Relaxed structures from a DFT study of interstitial H in amorphous InGaZnO4 (cooled at 270 K/ps)

They can include metastable forms and reference structures, such as a clean host or a free molecule. Learned potentials proposed many of the starting structures, and made any amorphous part.

A periodic cell (24 Ga, 1 H, 24 In, 96 O and 24 Zn atoms, charge -1), relaxed in HSE06:
169
Lattice="12.9055 0 0 0 12.9055 0 0 0 12.9055" pbc="T T T"
O 10.637 0.338 0.007
O 6.087 9.566 0.067
Zn 11.722 2.065 0.157
Ga 3.939 2.764 0.348
Zn 10.946 11.271 0.326
O 0.473 1.002 0.421
In 10.165 7.667 0.519
O 2.969 9.878 0.586
O 10.745 5.697 0.729
In 3.782 6.217 0.76
In 0.455 6.948 0.777
Zn 1.421 11.266 0.765
O 7.8 4.18 0.904
O 12.589 10.545 0.928
O 5.571 12.408 0.857
O 1 4.92 0.989
O 8.358 8.434 1.158
O 9.128 11.399 1.186
O 5.412 2.64 1.556
Zn 9.577 4.412 1.569
In 9.408 0.735 1.671
O 10.65 2.792 1.666
H 8.159 1.96 1.921
O 2.895 2.299 1.919
In 6.49 8.572 1.941
O 4.54 7.784 2.048
O 11.741 7.782 2.008
Ga 1.3 1.257 2.053
Ga 3.081 8.958 2.191
Ga 6.849 3.536 2.289
O 1.74 7.7 2.299
O 1.858 12.436 2.253
O 3.612 5.197 2.561
Zn 12.237 9.622 2.555
Zn 6.325 12.052 2.628
In 1.781 4.21 2.819
O 9.222 5.818 2.916
O 0.483 2.583 2.999
Zn 8.811 10.846 3.031
O 11 0.573 3.163
Zn 11.047 6.292 3.177
O 6.947 10.221 3.177
In 4.579 1.841 3.255
O 6.397 5.001 3.39
O 8.116 12.761 3.352
O 3.537 10.067 3.548
In 11.358 2.65 3.677
O 10.665 10.446 3.721
O 4.823 12.758 3.805
O 6.784 2.406 3.902
In 4.645 6.435 3.865
O 6.48 7.542 3.868
Ga 7.884 6.195 4.037
O 0.572 9.409 4.034
In 2.794 11.937 3.986
O 11.549 4.651 4.255
In 1.152 7.422 4.293
Ga 11.058 12.174 4.405
Ga 8.139 1.254 4.592
O 1.578 5.404 4.556
O 2.195 0.816 4.82
O 4.223 3.003 4.883
O 11.914 7.241 4.88
O 8.808 7.684 5.017
O 3.213 7.764 5.035
O 12.819 12.048 5.027
O 9.489 2.469 5.051
In 6.982 9.162 5.184
In 6.068 3.921 5.325
In 10.41 8.933 5.266
Ga 3.615 9.514 5.482
Ga 0.451 10.354 5.572
Zn 5.58 12.209 5.562
O 12.641 2.163 5.741
O 7.748 5.226 5.672
O 8.671 10.216 5.726
O 5.264 10.317 5.737
O 4.786 5.582 5.825
Ga 11.655 5.639 5.799
O 10.123 12.793 5.841
O 2.245 10.737 5.861
O 7.253 0.286 5.966
Ga 0.696 0.526 5.96
Zn 2.816 5.161 6.032
Zn 3.256 1.901 6.104
O 11.94 9.651 6.485
Zn 10.903 1.444 6.663
In 8.944 3.903 6.814
Zn 8.306 6.805 6.804
Ga 0.505 3.329 6.941
O 10.196 5.777 6.892
O 6.569 7.971 6.925
O 4.775 0.519 7.003
O 6.927 2.895 6.997
O 2.363 3.454 7.024
O 0.039 5.076 7.028
In 8.733 11.792 7.009
O 1.997 0.59 7.366
In 4.841 6.999 7.477
Ga 6.533 1.138 7.616
O 12.445 0.391 7.679
O 3.676 8.838 7.735
O 10.261 2.764 7.838
O 3.004 6.137 7.824
Ga 3.549 0.05 8.268
Zn 11.369 9.687 8.318
O 8.754 7.847 8.401
Zn 2.164 7.884 8.505
O 9.997 11.084 8.454
O 7.516 12.676 8.469
O 8.049 4.931 8.566
O 0.41 7.325 8.624
O 0.192 2.848 8.723
Zn 10.403 6.669 8.653
Ga 0.973 1.211 8.803
Zn 2.908 4.429 8.787
Ga 7.108 8.487 8.82
O 6.261 10.237 8.845
Ga 0.217 5.555 8.888
Zn 6.541 3.708 8.971
O 3.312 11.336 9.03
Ga 4.452 9.861 9.067
In 11.401 12.363 9.234
O 6.026 1.823 9.279
O 5.652 7.472 9.442
O 3.08 1.325 9.502
O 11.443 5.17 9.535
O 11.066 8.27 9.516
O 12.576 10.728 9.548
In 11.097 2.967 9.737
O 4.537 4.02 9.674
Ga 7.002 11.639 9.899
O 1.522 4.948 10.034
O 10.561 1.015 10.159
Ga 4.5 2.211 10.219
In 1.545 11.114 10.202
O 0.676 0.267 10.336
O 1.694 9.044 10.309
Ga 8.452 5.154 10.353
Zn 12.792 8.182 10.396
Zn 9.491 8.448 10.568
O 7.532 8.827 10.781
O 4.388 9.443 10.922
O 6.902 4.352 10.952
O 5.621 12.181 11.043
O 9.565 3.779 11.057
O 9.379 6.516 11.13
O 8.347 11.558 11.122
Zn 5.163 5.126 11.242
Zn 9.305 0.338 11.432
Ga 5.857 8.254 11.364
O 12.29 3.434 11.69
In 11.125 5.279 11.671
Zn 2.781 8.605 11.809
Ga 1.581 0.787 11.875
O 12.293 7.085 11.926
O 4.973 1.881 11.958
O 2.436 2.372 11.982
In 1.428 4.202 11.959
O 2.394 11.982 12.011
Zn 7.903 3.167 12.193
O 5.278 6.779 12.242
O 10.164 9.404 12.242
Ga 6.183 0.539 12.339
O 7.822 1.269 12.27
O 3.741 4.463 12.543
In 4.536 11.018 12.512
O 2.253 6.999 12.557
In 8.187 10.115 12.643

A periodic cell (24 Ga, 1 H, 24 In, 96 O and 24 Zn atoms, charge -1), relaxed in r2SCAN:
169
Lattice="12.9055 0 0 0 12.9055 0 0 0 12.9055" pbc="T T T"
O 6.091 9.523 0.095
O 0.454 0.984 0.298
Ga 3.943 2.758 0.278
O 10.151 2.248 0.65
O 3.027 9.855 0.572
O 10.63 5.565 0.657
In 3.824 6.226 0.763
In 0.406 7.039 0.77
O 12.879 10.045 0.837
Zn 1.478 11.194 0.763
O 5.468 12.491 0.837
O 0.98 4.968 1.001
O 8.043 4.022 1.058
In 9.837 7.417 1.105
O 8.357 11.519 1.241
In 9.615 0.383 1.473
O 5.414 2.783 1.491
Zn 9.882 4.063 1.635
O 8.332 8.72 1.658
O 2.898 2.236 1.796
Ga 1.267 1.247 1.945
O 4.493 7.806 2.077
In 6.307 8.85 2.13
O 11.7 7.645 2.173
Ga 3.003 8.948 2.186
O 1.745 12.401 2.247
Ga 6.765 3.767 2.251
O 1.649 7.738 2.376
Zn 6.65 12.181 2.387
O 3.658 5.213 2.577
Zn 12.266 9.553 2.56
In 1.826 4.253 2.799
O 9.225 6.105 2.81
Zn 8.849 10.386 2.756
O 11.161 0.615 2.983
O 0.564 2.575 3
O 8.214 0.332 3.08
In 4.59 1.876 3.175
O 6.394 5.228 3.333
In 11.414 2.797 3.381
Zn 11.069 6.196 3.437
O 6.945 10.425 3.404
O 3.568 10.019 3.553
O 10.63 10.515 3.614
O 4.938 12.792 3.663
O 6.779 2.599 3.811
In 4.596 6.54 3.905
In 2.942 11.936 3.855
Ga 7.869 6.386 4.003
O 6.411 7.707 3.99
O 0.404 9.425 4.181
Ga 11.04 12.28 4.293
In 1.084 7.446 4.387
Ga 8.038 1.376 4.528
H 9.154 3.47 4.485
O 2.423 0.892 4.645
O 11.434 4.652 4.556
O 1.57 5.41 4.568
O 4.245 3.106 4.785
O 8.835 7.802 4.991
O 12.776 12.136 5.033
O 9.246 2.727 5.104
O 11.882 7.267 5.093
O 3.143 7.795 5.098
In 10.486 9.025 5.246
In 6.087 4.033 5.301
In 7.017 9.297 5.318
Zn 5.609 12.205 5.399
Ga 0.887 0.636 5.613
O 7.833 5.285 5.605
Ga 3.58 9.534 5.595
O 10.074 0.148 5.667
Ga 0.389 10.457 5.688
O 12.704 2.123 5.815
O 4.8 5.64 5.848
O 5.22 10.379 5.828
O 2.22 10.804 5.847
O 7.224 0.346 5.862
O 8.766 10.271 5.901
Zn 2.823 5.223 6.034
Zn 3.399 1.978 6.067
Ga 11.622 5.684 6.057
O 11.825 9.841 6.637
Zn 8.405 6.912 6.748
O 4.704 0.529 6.875
Zn 11.114 1.294 6.867
Ga 0.597 3.344 6.95
O 6.852 2.921 6.979
O 2.456 3.466 7.002
In 8.868 3.953 7.011
O 6.639 7.971 6.976
In 8.819 11.998 6.97
O 0.126 5.094 7.101
O 10.121 5.801 7.11
O 1.869 0.523 7.216
Ga 6.435 1.159 7.548
In 4.905 6.992 7.539
O 3.714 8.853 7.704
O 3.024 6.17 7.836
O 10.195 2.638 7.867
O 12.281 0.212 8.005
Ga 3.448 12.902 8.109
O 8.915 8.167 8.235
Zn 10.6 9.552 8.227
Zn 2.153 7.913 8.434
O 7.481 12.745 8.393
O 7.843 4.933 8.61
O 0.368 7.425 8.578
O 9.972 11.305 8.55
Ga 0.898 1.093 8.728
O 0.239 2.789 8.691
Zn 2.926 4.446 8.78
Ga 7.207 8.537 8.835
O 6.282 10.236 8.845
Ga 0.265 5.658 8.936
Zn 10.314 6.688 8.893
Zn 6.421 3.639 9.034
O 3.267 11.336 9.011
Ga 4.457 9.901 9.054
O 5.885 1.76 9.226
O 2.994 1.284 9.347
O 11.502 5.162 9.501
O 5.772 7.458 9.465
O 11.022 8.385 9.644
In 11.187 2.967 9.689
O 4.512 3.993 9.719
In 11.438 12.225 9.672
Ga 7.026 11.674 9.824
O 1.583 5.018 10.026
Ga 4.355 2.153 10.194
O 1.76 9.046 10.207
O 0.747 0.182 10.324
Ga 8.362 4.986 10.387
Zn 12.788 8.314 10.384
In 1.55 11.086 10.36
O 10.817 1.083 10.607
O 12.397 10.673 10.709
O 9.393 6.413 10.819
O 7.593 8.759 10.839
Zn 9.559 8.353 10.868
O 4.421 9.422 10.901
O 9.611 3.725 10.973
O 8.427 11.43 10.964
O 5.687 12.155 11.024
O 6.924 4.133 11.108
Zn 5.231 5.006 11.321
Ga 5.873 8.192 11.344
Zn 9.335 0.141 11.508
O 12.361 3.446 11.595
In 11.156 5.285 11.627
Ga 1.665 0.794 11.828
O 2.478 2.4 11.821
O 12.444 6.986 11.803
Zn 2.807 8.586 11.758
O 4.954 1.845 11.905
In 1.425 4.259 11.953
O 2.499 12.012 12.067
Ga 6.183 0.545 12.316
O 5.352 6.709 12.251
O 7.891 1.098 12.399
Zn 8.367 2.971 12.366
Zn 11.661 1.716 12.48
O 3.706 4.477 12.537
Zn 11.469 10.62 12.542
In 4.567 11.02 12.508
O 2.279 7.061 12.622
O 10.065 9.129 12.578
In 8.154 10.138 12.617
O 10.708 12.382 12.788

A periodic cell (24 Ga, 1 H, 24 In, 96 O and 24 Zn atoms, charge -1), relaxed in HSE06:
169
Lattice="12.9055 0 0 0 12.9055 0 0 0 12.9055" pbc="T T T"
O 6.107 9.532 0.096
O 0.462 0.981 0.291
Ga 3.943 2.776 0.284
O 10.116 2.203 0.591
O 10.568 5.569 0.62
O 3.037 9.881 0.583
In 3.845 6.236 0.754
In 0.423 7.012 0.774
O 12.874 10.085 0.844
Zn 1.479 11.224 0.768
O 5.473 12.476 0.824
O 0.995 4.958 0.996
O 8.039 4.01 1.063
In 9.839 7.416 1.115
O 8.378 11.519 1.239
In 9.64 0.376 1.488
O 5.408 2.805 1.5
Zn 9.883 4.034 1.609
O 8.338 8.718 1.647
O 2.915 2.255 1.817
Ga 1.282 1.272 1.925
O 4.501 7.825 2.079
In 6.324 8.842 2.115
O 11.712 7.613 2.152
Ga 3.003 8.951 2.178
O 1.758 12.436 2.246
Ga 6.767 3.777 2.255
O 1.634 7.763 2.376
Zn 6.668 12.176 2.368
Zn 12.284 9.52 2.549
O 3.656 5.25 2.571
In 1.848 4.263 2.792
O 9.22 6.15 2.817
Zn 8.848 10.378 2.751
O 11.166 0.595 2.987
O 0.592 2.591 2.995
O 8.207 0.355 3.065
In 4.61 1.896 3.18
In 11.442 2.823 3.296
O 6.399 5.232 3.341
O 6.936 10.414 3.383
Zn 11.052 6.167 3.451
O 3.511 10.043 3.549
O 10.625 10.504 3.626
O 4.921 12.816 3.672
O 6.765 2.611 3.809
In 2.941 11.966 3.841
In 4.608 6.551 3.901
Ga 7.872 6.391 4.015
O 6.419 7.712 3.978
O 0.387 9.401 4.189
Ga 11.044 12.273 4.3
In 1.087 7.439 4.377
Ga 8.015 1.387 4.517
H 9.294 3.403 4.49
O 11.416 4.633 4.59
O 1.587 5.417 4.553
O 2.411 0.865 4.702
O 4.257 3.103 4.793
O 8.836 7.809 5.005
O 11.888 7.255 5.083
O 3.145 7.804 5.079
O 12.769 12.12 5.054
O 9.2 2.71 5.158
In 10.477 9.021 5.238
In 6.091 4.045 5.3
In 7.003 9.298 5.308
Zn 5.589 12.22 5.413
Ga 3.559 9.551 5.547
O 7.822 5.301 5.615
O 10.078 0.117 5.678
Ga 0.882 0.601 5.668
Ga 0.372 10.436 5.685
O 12.728 2.101 5.847
O 4.804 5.657 5.834
O 5.204 10.376 5.793
O 7.213 0.358 5.854
O 8.741 10.271 5.884
O 2.192 10.782 5.858
Zn 2.833 5.214 6.035
Zn 3.405 1.974 6.071
Ga 11.629 5.683 6.062
O 11.809 9.809 6.627
Zn 11.091 1.323 6.843
Zn 8.405 6.922 6.758
O 4.698 0.534 6.911
O 6.834 2.935 6.977
Ga 0.603 3.338 6.958
O 2.457 3.462 7.005
In 8.867 3.967 7
O 6.632 7.986 6.97
In 8.808 11.984 6.956
O 0.131 5.085 7.104
O 10.128 5.811 7.111
O 1.86 0.505 7.272
Ga 6.442 1.164 7.545
In 4.903 7.017 7.527
O 3.713 8.849 7.734
O 3.049 6.161 7.838
O 10.185 2.659 7.869
O 12.245 0.216 7.999
Ga 3.445 0.012 8.158
O 8.905 8.177 8.244
Zn 10.583 9.543 8.229
O 7.464 12.716 8.366
Zn 2.167 7.899 8.458
O 9.955 11.298 8.534
O 7.865 4.934 8.602
O 0.393 7.391 8.604
Ga 0.843 1.086 8.725
O 0.223 2.788 8.695
Zn 2.946 4.443 8.788
Ga 7.198 8.543 8.834
Ga 0.273 5.626 8.942
Zn 10.324 6.682 8.896
O 6.268 10.232 8.859
Zn 6.441 3.651 9.022
O 3.255 11.336 9.029
Ga 4.446 9.905 9.07
O 5.949 1.762 9.238
O 3.036 1.301 9.39
O 11.512 5.15 9.506
O 5.776 7.457 9.456
O 11.03 8.382 9.645
In 11.403 12.223 9.648
In 11.169 2.966 9.687
O 4.539 3.989 9.711
Ga 7.021 11.674 9.821
O 1.589 4.988 10.032
Ga 4.42 2.155 10.185
O 1.741 9.063 10.235
O 0.766 0.193 10.317
Ga 8.375 4.983 10.377
Zn 12.793 8.269 10.384
In 1.53 11.095 10.361
O 10.811 1.073 10.581
O 12.382 10.717 10.689
O 9.405 6.408 10.793
O 7.591 8.759 10.839
Zn 9.556 8.344 10.864
O 4.424 9.416 10.913
O 9.615 3.726 10.963
O 8.413 11.432 10.966
O 5.674 12.149 11.015
O 6.937 4.151 11.1
Zn 5.244 5.008 11.325
Ga 5.878 8.192 11.334
Zn 9.322 0.151 11.525
O 12.35 3.446 11.595
In 11.152 5.277 11.622
Ga 1.679 0.797 11.819
O 12.472 6.942 11.813
Zn 2.794 8.618 11.78
O 4.94 1.846 11.914
O 2.46 2.41 11.885
In 1.405 4.236 11.952
O 2.49 12.009 12.057
Ga 6.164 0.54 12.303
O 7.854 1.105 12.346
O 5.364 6.721 12.254
Zn 8.36 2.965 12.361
Zn 11.654 1.686 12.459
O 3.719 4.491 12.539
Zn 11.468 10.626 12.53
In 4.578 11.013 12.505
O 10.057 9.123 12.575
In 8.162 10.144 12.615
O 2.299 7.094 12.664
O 10.699 12.383 12.785

A periodic cell (24 Ga, 24 In, 96 O and 24 Zn atoms), relaxed in r2SCAN:
168
Lattice="12.9055 0 0 0 12.9055 0 0 0 12.9055" pbc="T T T"
Zn 11.706 1.914 0.055
O 6.114 9.567 0.058
Ga 3.931 2.807 0.299
O 0.509 0.987 0.369
O 10.653 5.686 0.625
O 3.01 9.889 0.564
In 3.808 6.247 0.745
In 0.425 7.002 0.743
Zn 1.502 11.289 0.785
O 12.78 10.337 0.879
O 5.471 12.479 0.877
O 7.886 4.007 0.981
O 0.959 4.95 0.998
In 9.934 7.58 0.961
O 8.51 11.557 1.227
O 5.368 2.72 1.527
In 9.54 0.528 1.619
O 10.488 2.59 1.607
Zn 9.647 4.363 1.573
O 8.364 8.723 1.604
O 2.853 2.336 1.891
Ga 1.27 1.271 2.028
O 11.727 7.719 2.102
O 4.487 7.824 2.052
In 6.329 8.811 2.058
Ga 3.011 8.979 2.173
Ga 6.703 3.725 2.27
O 1.648 7.767 2.327
O 1.809 12.445 2.302
Zn 12.311 9.607 2.543
Zn 6.578 12.179 2.474
O 3.595 5.247 2.566
O 9.224 6.018 2.734
Zn 8.849 10.396 2.74
In 1.777 4.219 2.817
O 0.438 2.571 3.021
O 8.112 0.351 3.116
O 11.122 0.51 3.119
In 4.54 1.864 3.229
O 6.359 5.221 3.295
Zn 11.075 6.241 3.309
O 6.929 10.395 3.329
O 3.546 10.011 3.576
O 10.636 10.433 3.609
In 11.305 2.579 3.697
O 4.901 12.789 3.727
O 6.744 2.602 3.833
Ga 7.873 6.329 3.947
In 4.583 6.538 3.885
O 6.422 7.68 3.925
In 2.92 11.916 3.932
O 0.428 9.393 4.167
O 11.486 4.602 4.308
In 1.122 7.426 4.34
Ga 11.04 12.137 4.379
Ga 8.079 1.452 4.555
O 1.559 5.393 4.58
O 2.397 0.857 4.767
O 4.191 3.118 4.818
O 8.844 7.703 4.931
O 9.46 2.601 4.962
O 11.907 7.186 4.964
O 3.149 7.78 5.103
O 12.799 12.056 5.062
In 10.469 8.923 5.176
In 6.048 4.042 5.284
In 6.966 9.255 5.254
Zn 5.566 12.242 5.483
O 7.793 5.275 5.555
Ga 3.579 9.515 5.611
Ga 0.862 0.554 5.716
Ga 0.394 10.376 5.699
O 10.078 12.857 5.748
O 12.645 2.039 5.839
O 4.779 5.649 5.842
O 8.729 10.188 5.783
O 5.214 10.382 5.824
O 7.209 0.368 5.86
Ga 11.655 5.582 5.884
O 2.208 10.76 5.894
Zn 3.4 1.97 6.123
Zn 2.811 5.184 6.051
O 11.801 9.725 6.58
In 8.954 3.897 6.742
Zn 8.364 6.831 6.722
Zn 10.969 1.245 6.866
O 6.888 2.931 6.905
In 8.685 11.876 6.911
O 4.687 0.569 6.972
Ga 0.556 3.255 6.986
O 2.406 3.429 7.032
O 0.079 5.008 7.043
O 10.182 5.758 6.957
O 6.617 7.975 6.951
O 1.799 0.523 7.361
Ga 6.479 1.183 7.555
In 4.898 6.98 7.554
O 3.708 8.843 7.734
O 10.178 2.667 7.818
O 12.131 0.023 7.945
O 3.027 6.13 7.865
Zn 10.577 9.41 8.107
Ga 3.418 0.071 8.246
O 8.91 8.064 8.189
Zn 2.157 7.884 8.437
O 7.447 12.699 8.366
O 7.976 4.973 8.473
O 9.725 11.044 8.508
O 0.395 7.339 8.577
Ga 0.607 0.969 8.72
O 0.101 2.704 8.7
Zn 6.482 3.769 8.85
Zn 2.912 4.378 8.798
Zn 10.325 6.634 8.795
Ga 7.216 8.539 8.796
Ga 0.224 5.572 8.883
O 6.278 10.242 8.871
Ga 4.434 9.953 9.048
O 3.216 11.352 9.047
O 6.141 1.876 9.254
O 3.169 1.337 9.509
O 11.458 5.105 9.486
O 5.825 7.43 9.468
O 4.584 4.038 9.63
O 11.051 8.337 9.582
In 11.125 12.079 9.566
In 11.052 2.917 9.714
Ga 7.076 11.677 9.844
O 1.504 4.882 10.001
Ga 4.593 2.199 10.18
O 1.672 9.089 10.229
O 10.519 0.995 10.259
Ga 8.397 5.062 10.269
O 0.75 0.227 10.355
Zn 12.788 8.226 10.36
In 1.44 11.121 10.387
O 9.41 6.461 10.814
Zn 9.6 8.418 10.813
O 7.627 8.834 10.804
O 12.254 10.81 10.762
O 4.41 9.442 10.888
O 9.522 3.737 11.026
O 6.89 4.314 10.985
O 8.489 11.578 11.014
O 5.766 12.207 11.077
Zn 5.162 5.136 11.215
Ga 5.899 8.242 11.317
Zn 9.284 0.377 11.551
In 11.118 5.279 11.602
O 12.243 3.38 11.701
Zn 2.793 8.626 11.745
Ga 1.678 0.829 11.835
O 12.437 6.947 11.789
O 5.062 1.945 11.94
O 2.471 2.429 11.962
In 1.37 4.226 11.962
O 2.496 12.036 12.062
Zn 7.91 3.139 12.181
O 5.329 6.781 12.231
Ga 6.212 0.577 12.418
O 3.733 4.515 12.507
O 10.107 9.298 12.501
In 4.555 11.053 12.484
O 7.908 1.248 12.614
O 2.269 7.072 12.575
In 8.159 10.213 12.596
Zn 11.428 10.989 12.589
O 10.748 0.028 12.879
